Relaxed structures from a DFT study of interstitial B at the (112)[1-10] symmetric tilt grain boundary in C11b WSi2

They can include metastable forms and reference structures, such as a clean host or a free molecule. Learned potentials proposed many of the starting structures, and made any amorphous part.

A periodic cell (BSi112W56), relaxed in r2SCAN with the first 20 atoms held:
169
Lattice="9.0838 0 0 4.5419 9.0292 0 0 0 28.2656" pbc="T T T"
W 1.135 0.499 0
W 5.677 0.499 0
W 5.677 5.014 0
W 10.219 5.014 0
Si 3.406 3.992 1.119
Si 7.948 3.992 1.119
Si 7.948 8.506 1.119
Si 12.49 8.506 1.119
Si 5.677 2.716 1.341
Si 10.219 2.716 1.341
Si 5.677 7.231 1.341
Si 10.219 7.231 1.341
Si 5.677 2.716 26.925
Si 10.219 2.716 26.925
Si 5.677 7.231 26.925
Si 10.219 7.231 26.925
Si 3.406 3.992 27.147
Si 7.948 3.992 27.147
Si 7.948 8.506 27.147
Si 12.49 8.506 27.147
W 3.408 1.675 2.213
W 7.949 1.675 2.213
W 3.408 6.189 2.213
W 7.949 6.19 2.214
Si 1.137 0.536 2.748
Si 5.678 0.537 2.752
Si 5.679 5.05 2.751
Si 10.22 5.052 2.752
Si 3.408 3.938 3.549
Si 12.491 8.454 3.549
Si 7.95 3.939 3.551
Si 7.951 8.453 3.55
W 5.679 2.803 4.098
W 10.222 2.804 4.095
W 5.679 7.316 4.096
W 10.221 7.318 4.098
Si 3.409 1.682 4.748
Si 7.95 1.683 4.749
Si 3.408 6.196 4.747
Si 7.95 6.195 4.75
Si 1.139 0.537 5.394
Si 5.679 0.54 5.41
Si 5.68 5.052 5.41
Si 10.221 5.054 5.41
W 3.407 3.942 6.102
W 7.952 3.942 6.105
W 7.951 8.457 6.103
W 12.493 8.457 6.097
Si 5.681 2.822 6.703
Si 10.222 2.821 6.697
Si 5.68 7.331 6.696
Si 10.221 7.335 6.701
Si 3.416 1.681 7.391
Si 7.954 1.682 7.399
Si 3.406 6.191 7.394
Si 7.948 6.193 7.4
W 1.139 0.561 8.006
W 5.683 0.566 8.027
W 5.68 5.074 8.026
W 10.216 5.073 8.033
Si 3.416 3.95 8.681
Si 7.948 3.965 8.697
Si 7.96 8.474 8.683
Si 12.494 8.473 8.66
Si 10.226 2.825 9.347
Si 5.673 7.32 9.342
Si 10.203 7.328 9.347
Si 5.701 2.832 9.363
W 3.423 1.715 10.026
W 7.962 1.677 10.046
W 3.408 6.203 10.008
W 7.937 6.221 10.042
Si 1.299 0.529 10.452
Si 5.657 0.581 10.569
Si 5.671 5.094 10.581
Si 10.212 5.074 10.579
Si 12.326 8.339 11.198
Si 3.386 3.973 11.365
Si 7.944 3.979 11.377
Si 7.967 8.475 11.362
B 8.998 0.69 11.941
W 5.686 2.849 11.913
W 10.196 2.796 11.904
W 10.201 7.331 11.915
W 5.644 7.414 11.911
Si 3.492 1.836 12.805
Si 3.391 6.325 12.84
Si 7.932 6.314 12.809
Si 5.671 0.501 13.023
Si 7.778 1.893 12.999
Si 10.202 5.007 13.028
Si 5.658 5.072 13.021
Si 1.491 0.547 13.172
W 3.421 4.046 14.127
W 8.077 8.524 14.119
W 7.925 4.061 14.157
W 12.443 8.565 14.164
Si 5.691 0.548 15.285
Si 0.976 0.577 15.295
Si 5.672 5.072 15.271
Si 10.222 5.064 15.268
Si 3.404 1.81 15.513
Si 3.398 6.339 15.509
Si 7.949 6.34 15.515
Si 7.926 1.833 15.554
W 5.672 2.865 16.367
W 10.209 2.865 16.373
W 5.67 7.377 16.371
W 10.218 7.372 16.36
Si 3.402 3.996 16.916
Si 7.945 4.004 16.932
Si 7.938 8.514 16.903
Si 12.482 8.507 16.93
Si 1.144 0.59 17.719
Si 5.668 0.589 17.717
Si 5.671 5.109 17.708
Si 10.214 5.108 17.711
W 3.402 1.729 18.241
W 3.401 6.244 18.243
W 7.944 6.246 18.246
W 7.941 1.729 18.255
Si 5.674 2.848 18.914
Si 10.214 2.849 18.916
Si 5.673 7.36 18.913
Si 10.214 7.36 18.914
Si 3.403 3.986 19.573
Si 7.943 3.988 19.577
Si 7.945 8.502 19.571
Si 12.487 8.501 19.577
W 1.132 0.585 20.254
W 5.673 0.584 20.252
W 5.673 5.099 20.251
W 10.216 5.099 20.252
Si 3.403 1.701 20.87
Si 7.944 1.702 20.872
Si 3.403 6.216 20.869
Si 7.944 6.217 20.869
Si 5.674 2.84 21.562
Si 10.216 2.84 21.563
Si 5.674 7.355 21.562
Si 10.216 7.355 21.562
W 3.404 3.96 22.17
W 7.945 3.96 22.172
W 7.945 8.474 22.171
W 12.487 8.474 22.172
Si 1.133 0.556 22.856
Si 5.674 0.556 22.856
Si 5.675 5.071 22.855
Si 10.217 5.071 22.855
Si 3.404 1.695 23.517
Si 7.946 1.695 23.518
Si 3.404 6.21 23.517
Si 7.946 6.21 23.517
W 5.675 2.814 24.175
W 10.217 2.814 24.176
W 5.675 7.328 24.175
W 10.217 7.328 24.175
Si 3.405 3.949 24.715
Si 7.946 3.949 24.715
Si 7.946 8.464 24.715
Si 12.488 8.463 24.715
Si 1.134 0.544 25.509
Si 5.676 0.544 25.509
Si 5.676 5.059 25.509
Si 10.218 5.059 25.509
W 3.405 1.68 26.059
W 7.947 1.68 26.059
W 3.405 6.195 26.059
W 7.947 6.195 26.059

A slab (BSi112W56), relaxed in r2SCAN with the first 20 atoms held:
169
Lattice="9.0838 0 0 4.5419 9.0292 0 0 0 40.47" pbc="T T F"
Si 5.676 2.762 17.906
Si 10.218 2.762 17.906
Si 5.676 7.276 17.906
Si 10.218 7.276 17.906
Si 3.405 4.038 18.129
Si 7.947 4.038 18.129
Si 7.947 8.552 18.129
Si 12.489 8.552 18.129
W 1.134 0.542 19.252
W 5.676 0.542 19.252
W 5.676 5.057 19.252
W 10.218 5.057 19.252
Si 3.405 4.036 20.371
Si 7.947 4.036 20.371
Si 7.947 8.551 20.371
Si 12.489 8.551 20.371
Si 5.676 2.761 20.596
Si 10.218 2.761 20.596
Si 5.676 7.275 20.596
Si 10.218 7.275 20.596
Si 3.405 2.213 6.502
Si 7.947 2.213 6.502
Si 3.405 6.728 6.502
Si 7.947 6.728 6.502
W 5.676 2.813 7.374
W 10.218 2.813 7.374
W 5.676 7.328 7.374
W 10.218 7.328 7.374
Si 3.405 4.011 7.986
Si 7.947 4.011 7.986
Si 7.947 8.525 7.986
Si 12.489 8.525 7.986
Si 1.134 0.601 8.485
Si 5.676 0.601 8.485
Si 5.676 5.116 8.485
Si 10.218 5.116 8.485
W 3.405 1.74 9.262
W 7.947 1.74 9.262
W 3.405 6.255 9.262
W 7.947 6.255 9.262
Si 5.676 2.853 9.885
Si 10.218 2.853 9.885
Si 5.676 7.367 9.885
Si 10.218 7.367 9.885
Si 3.405 3.996 10.537
Si 7.947 3.996 10.537
Si 7.947 8.511 10.537
Si 12.489 8.511 10.537
W 1.134 0.605 11.21
W 5.676 0.605 11.21
W 5.676 5.119 11.21
W 10.218 5.119 11.21
Si 3.405 1.729 11.841
Si 7.947 1.729 11.841
Si 3.405 6.243 11.841
Si 7.947 6.243 11.841
Si 5.676 2.862 12.528
Si 10.218 2.862 12.528
Si 5.676 7.376 12.528
Si 10.218 7.376 12.528
W 3.405 3.992 13.151
W 7.947 3.992 13.151
W 7.947 8.507 13.151
W 12.489 8.507 13.151
Si 1.134 0.593 13.814
Si 5.676 0.593 13.814
Si 5.676 5.108 13.814
Si 10.218 5.108 13.814
Si 3.405 1.728 14.492
Si 7.947 1.728 14.492
Si 3.405 6.243 14.492
Si 7.947 6.243 14.492
W 5.676 2.853 15.151
W 10.218 2.853 15.151
W 5.676 7.368 15.151
W 10.218 7.368 15.151
Si 3.405 3.989 15.692
Si 7.947 3.989 15.692
Si 7.947 8.503 15.692
Si 12.489 8.503 15.692
Si 1.134 0.586 16.48
Si 5.676 0.586 16.48
Si 5.676 5.101 16.48
Si 10.218 5.101 16.48
W 3.405 1.722 17.04
W 7.947 1.722 17.04
W 3.405 6.237 17.04
W 7.947 6.237 17.04
W 3.405 1.721 21.464
W 7.947 1.721 21.465
W 3.405 6.236 21.464
W 7.947 6.236 21.465
Si 1.134 0.585 22.018
Si 5.677 0.585 22.017
Si 5.676 5.1 22.018
Si 10.218 5.1 22.018
Si 3.405 3.988 22.807
Si 7.947 3.987 22.809
Si 7.947 8.502 22.808
Si 12.489 8.503 22.809
W 5.677 2.853 23.353
W 10.218 2.853 23.353
W 5.676 7.367 23.354
W 10.218 7.367 23.354
Si 3.405 1.731 24.007
Si 7.948 1.731 24.012
Si 3.405 6.246 24.009
Si 7.948 6.244 24.01
Si 1.134 0.593 24.684
Si 5.677 0.593 24.682
Si 5.677 5.108 24.683
Si 10.218 5.107 24.683
W 3.405 3.994 25.353
W 7.947 3.994 25.358
W 7.947 8.507 25.355
W 12.489 8.509 25.357
Si 5.678 2.871 25.974
Si 10.217 2.872 25.976
Si 5.676 7.386 25.974
Si 10.218 7.385 25.974
Si 3.405 1.73 26.641
Si 7.947 1.734 26.662
Si 3.406 6.249 26.657
Si 7.948 6.248 26.663
W 1.134 0.617 27.297
W 5.676 0.616 27.296
W 5.675 5.129 27.295
W 10.22 5.129 27.298
Si 3.406 4.004 27.945
Si 7.947 4.007 27.962
Si 7.946 8.517 27.953
Si 12.49 8.523 27.959
Si 5.682 2.871 28.617
Si 10.218 2.867 28.625
Si 5.672 7.376 28.614
Si 10.215 7.378 28.62
W 3.406 1.743 29.24
W 7.951 1.751 29.274
W 3.399 6.257 29.258
W 7.947 6.256 29.259
Si 1.132 0.626 29.936
Si 5.689 0.617 29.915
Si 10.21 5.138 29.93
Si 5.684 5.151 29.936
Si 3.408 4.003 30.555
Si 7.96 4.017 30.61
Si 7.933 8.489 30.576
Si 12.48 8.504 30.587
W 5.688 2.893 31.202
W 10.226 2.867 31.235
W 5.664 7.403 31.204
W 10.205 7.393 31.205
Si 3.589 1.707 31.776
Si 7.922 1.756 31.992
Si 3.369 6.246 31.971
Si 7.95 6.297 32.047
Si 5.704 0.638 32.508
Si 10.215 5.136 32.519
Si 5.647 5.198 32.544
Si 0.961 0.571 32.567
W 3.38 3.92 33.043
W 7.932 3.983 33.1
W 12.439 8.43 33.103
W 7.914 8.579 33.077
B 2.296 1.857 33.257
Si 5.647 7.611 33.886
Si 10.147 3.247 34.001
Si 5.661 3.34 33.956
Si 10.127 7.84 33.955

A slab (BSi112W56), relaxed in r2SCAN with the first 20 atoms held:
169
Lattice="9.0838 0 0 4.5419 9.0292 0 0 0 40.47" pbc="T T F"
Si 5.676 2.762 17.906
Si 10.218 2.762 17.906
Si 5.676 7.276 17.906
Si 10.218 7.276 17.906
Si 3.405 4.038 18.129
Si 7.947 4.038 18.129
Si 7.947 8.552 18.129
Si 12.489 8.552 18.129
W 1.134 0.542 19.252
W 5.676 0.542 19.252
W 5.676 5.057 19.252
W 10.218 5.057 19.252
Si 3.405 4.036 20.371
Si 7.947 4.036 20.371
Si 7.947 8.551 20.371
Si 12.489 8.551 20.371
Si 5.676 2.761 20.596
Si 10.218 2.761 20.596
Si 5.676 7.275 20.596
Si 10.218 7.275 20.596
Si 3.397 2.243 6.482
Si 7.955 2.243 6.482
Si 3.428 6.698 6.51
Si 7.923 6.7 6.509
B 10.221 5.04 6.647
W 10.218 2.998 7.327
W 5.676 2.825 7.367
W 10.217 7.189 7.355
W 5.676 7.324 7.363
Si 3.449 4.036 7.98
Si 7.902 4.036 7.98
Si 7.971 8.53 7.955
Si 12.464 8.53 7.955
Si 1.134 0.611 8.475
Si 5.676 0.62 8.47
Si 5.676 5.133 8.507
Si 10.217 5.114 8.707
W 3.387 1.741 9.235
W 7.964 1.741 9.234
W 3.401 6.264 9.266
W 7.951 6.264 9.266
Si 10.218 2.849 9.867
Si 5.676 2.853 9.879
Si 5.676 7.382 9.873
Si 10.218 7.382 9.896
Si 3.409 3.995 10.546
Si 7.943 3.995 10.546
Si 7.942 8.52 10.535
Si 12.494 8.52 10.534
W 1.134 0.601 11.21
W 5.676 0.61 11.187
W 5.676 5.123 11.202
W 10.218 5.122 11.238
Si 3.402 1.727 11.831
Si 7.95 1.727 11.831
Si 3.408 6.248 11.847
Si 7.944 6.248 11.847
Si 5.676 2.864 12.527
Si 10.218 2.862 12.527
Si 5.676 7.385 12.524
Si 10.218 7.382 12.537
W 3.407 3.991 13.149
W 7.945 3.991 13.149
W 7.951 8.508 13.148
W 12.485 8.509 13.148
Si 1.134 0.593 13.81
Si 5.676 0.594 13.81
Si 5.676 5.107 13.815
Si 10.218 5.105 13.834
Si 3.405 1.728 14.49
Si 7.947 1.728 14.49
Si 3.406 6.245 14.492
Si 7.946 6.245 14.492
W 5.676 2.853 15.146
W 10.218 2.852 15.149
W 5.676 7.369 15.146
W 10.218 7.368 15.155
Si 3.405 3.988 15.693
Si 7.947 3.988 15.693
Si 7.947 8.504 15.691
Si 12.489 8.504 15.691
Si 1.134 0.585 16.482
Si 5.676 0.587 16.48
Si 5.676 5.101 16.48
Si 10.218 5.101 16.486
W 3.405 1.722 17.038
W 7.947 1.723 17.038
W 3.407 6.237 17.038
W 7.945 6.237 17.038
W 3.405 1.721 21.463
W 7.947 1.721 21.464
W 3.405 6.235 21.463
W 7.947 6.235 21.463
Si 1.134 0.585 22.018
Si 5.676 0.585 22.018
Si 5.676 5.1 22.018
Si 10.218 5.1 22.018
Si 3.405 3.987 22.809
Si 7.947 3.987 22.809
Si 7.947 8.502 22.809
Si 12.489 8.502 22.809
W 5.676 2.852 23.351
W 10.218 2.852 23.351
W 5.676 7.366 23.351
W 10.218 7.366 23.351
Si 3.405 1.73 24.01
Si 7.947 1.73 24.01
Si 3.405 6.245 24.01
Si 7.947 6.245 24.01
Si 1.134 0.592 24.683
Si 5.676 0.592 24.683
Si 5.676 5.107 24.683
Si 10.218 5.107 24.683
W 3.405 3.993 25.354
W 7.947 3.993 25.354
W 7.947 8.507 25.354
W 12.489 8.507 25.354
Si 5.676 2.869 25.974
Si 10.218 2.869 25.974
Si 5.676 7.384 25.974
Si 10.218 7.384 25.974
Si 3.405 1.732 26.659
Si 7.947 1.732 26.659
Si 3.405 6.247 26.659
Si 7.947 6.247 26.659
W 1.134 0.614 27.292
W 5.676 0.614 27.292
W 5.676 5.128 27.292
W 10.218 5.128 27.292
Si 3.405 4.002 27.956
Si 7.947 4.002 27.956
Si 7.947 8.516 27.956
Si 12.489 8.516 27.956
Si 5.676 2.864 28.62
Si 10.218 2.864 28.62
Si 5.676 7.379 28.62
Si 10.218 7.379 28.62
W 3.405 1.743 29.258
W 7.947 1.743 29.258
W 3.405 6.257 29.258
W 7.947 6.257 29.258
Si 1.134 0.619 29.921
Si 5.676 0.619 29.921
Si 5.676 5.133 29.921
Si 10.218 5.133 29.921
Si 3.405 3.992 30.584
Si 7.947 3.992 30.584
Si 7.947 8.506 30.584
Si 12.489 8.506 30.584
W 5.676 2.878 31.199
W 10.218 2.878 31.199
W 5.676 7.392 31.199
W 10.218 7.392 31.199
Si 3.405 1.741 31.983
Si 7.947 1.741 31.983
Si 3.405 6.255 31.983
Si 7.947 6.255 31.983
Si 1.134 0.634 32.475
Si 5.676 0.634 32.475
Si 5.676 5.148 32.475
Si 10.218 5.148 32.475
W 3.405 3.953 33.092
W 7.947 3.953 33.092
W 7.947 8.467 33.092
W 12.489 8.467 33.092
Si 5.676 3.355 33.964
Si 10.218 3.355 33.964
Si 5.676 7.87 33.964
Si 10.218 7.87 33.964

A slab (BSi112W56), relaxed in r2SCAN with the first 20 atoms held:
169
Lattice="9.0838 0 0 4.5419 9.0292 0 0 0 40.47" pbc="T T F"
Si 5.676 2.762 17.906
Si 10.218 2.762 17.906
Si 5.676 7.276 17.906
Si 10.218 7.276 17.906
Si 3.405 4.038 18.129
Si 7.947 4.038 18.129
Si 7.947 8.552 18.129
Si 12.489 8.552 18.129
W 1.134 0.542 19.252
W 5.676 0.542 19.252
W 5.676 5.057 19.252
W 10.218 5.057 19.252
Si 3.405 4.036 20.371
Si 7.947 4.036 20.371
Si 7.947 8.551 20.371
Si 12.489 8.551 20.371
Si 5.676 2.761 20.596
Si 10.218 2.761 20.596
Si 5.676 7.275 20.596
Si 10.218 7.275 20.596
Si 3.405 2.213 6.502
Si 7.946 2.213 6.502
Si 3.404 6.728 6.502
Si 7.946 6.728 6.502
W 5.675 2.814 7.374
W 10.217 2.814 7.374
W 5.675 7.329 7.374
W 10.217 7.329 7.374
Si 3.405 4.011 7.986
Si 7.947 4.011 7.986
Si 7.947 8.526 7.986
Si 12.489 8.526 7.986
Si 1.134 0.602 8.485
Si 5.676 0.602 8.485
Si 5.676 5.116 8.485
Si 10.218 5.116 8.485
W 3.405 1.74 9.262
W 7.947 1.74 9.262
W 3.405 6.255 9.262
W 7.947 6.255 9.262
Si 5.676 2.853 9.885
Si 10.218 2.853 9.885
Si 5.676 7.368 9.885
Si 10.218 7.368 9.885
Si 3.405 3.997 10.536
Si 7.947 3.997 10.536
Si 7.947 8.511 10.536
Si 12.489 8.511 10.536
W 1.134 0.605 11.21
W 5.676 0.605 11.21
W 5.676 5.12 11.21
W 10.218 5.12 11.21
Si 3.405 1.729 11.841
Si 7.947 1.729 11.841
Si 3.405 6.244 11.841
Si 7.947 6.244 11.841
Si 5.676 2.862 12.528
Si 10.218 2.862 12.528
Si 5.676 7.377 12.528
Si 10.218 7.377 12.528
W 3.405 3.993 13.151
W 7.947 3.993 13.151
W 7.947 8.507 13.151
W 12.489 8.507 13.151
Si 1.134 0.594 13.814
Si 5.676 0.594 13.814
Si 5.676 5.108 13.814
Si 10.217 5.108 13.814
Si 3.405 1.728 14.492
Si 7.947 1.728 14.492
Si 3.405 6.243 14.492
Si 7.947 6.243 14.492
W 5.676 2.853 15.15
W 10.218 2.853 15.15
W 5.676 7.368 15.151
W 10.218 7.368 15.151
Si 3.405 3.989 15.692
Si 7.947 3.989 15.692
Si 7.947 8.504 15.692
Si 12.489 8.504 15.692
Si 1.134 0.587 16.48
Si 5.676 0.586 16.48
Si 5.676 5.101 16.48
Si 10.218 5.101 16.48
W 3.405 1.722 17.04
W 7.947 1.722 17.04
W 3.405 6.237 17.039
W 7.947 6.237 17.039
W 3.405 1.721 21.464
W 7.947 1.721 21.465
W 3.406 6.236 21.465
W 7.947 6.236 21.465
Si 1.135 0.585 22.017
Si 5.676 0.585 22.018
Si 5.676 5.1 22.018
Si 10.218 5.1 22.017
Si 3.406 3.987 22.809
Si 7.947 3.987 22.809
Si 7.947 8.502 22.809
Si 12.489 8.502 22.809
W 5.676 2.852 23.354
W 10.218 2.852 23.352
W 5.676 7.366 23.353
W 10.218 7.366 23.352
Si 3.406 1.73 24.01
Si 7.947 1.73 24.01
Si 3.405 6.246 24.012
Si 7.947 6.246 24.012
Si 1.135 0.591 24.683
Si 5.676 0.592 24.684
Si 5.676 5.107 24.685
Si 10.218 5.107 24.681
W 3.405 3.994 25.357
W 7.947 3.994 25.357
W 7.948 8.507 25.355
W 12.489 8.507 25.355
Si 5.676 2.87 25.976
Si 10.218 2.87 25.968
Si 5.676 7.384 25.975
Si 10.218 7.387 25.975
Si 3.407 1.732 26.661
Si 7.946 1.732 26.662
Si 3.405 6.247 26.661
Si 7.947 6.247 26.661
W 1.135 0.611 27.289
W 5.676 0.614 27.295
W 5.676 5.129 27.296
W 10.218 5.13 27.294
Si 3.408 4.005 27.961
Si 7.944 4.005 27.961
Si 7.947 8.521 27.959
Si 12.49 8.521 27.959
Si 5.676 2.867 28.628
Si 10.218 2.853 28.584
Si 5.676 7.378 28.625
Si 10.218 7.385 28.621
W 3.398 1.746 29.261
W 7.956 1.746 29.261
W 3.406 6.26 29.267
W 7.947 6.259 29.267
Si 1.135 0.61 29.916
Si 5.676 0.624 29.927
Si 5.677 5.136 29.932
Si 10.218 5.142 29.901
Si 3.411 3.998 30.597
Si 7.942 3.998 30.597
Si 7.944 8.51 30.59
Si 12.492 8.51 30.59
W 5.676 2.884 31.202
W 10.218 2.888 31.203
W 5.676 7.39 31.213
W 10.219 7.398 31.199
Si 3.439 1.745 31.98
Si 7.914 1.745 31.98
Si 3.414 6.26 31.993
Si 7.939 6.26 31.994
Si 1.134 0.644 32.486
Si 5.676 0.644 32.497
Si 5.677 5.144 32.506
Si 10.219 5.186 32.461
W 3.309 3.951 33.126
W 8.045 3.951 33.126
W 7.947 8.484 33.094
W 12.49 8.485 33.094
B 10.218 3.231 33.302
Si 5.676 3.353 33.971
Si 10.219 7.842 33.958
Si 5.677 7.903 33.991
Si 10.215 4.455 34.816
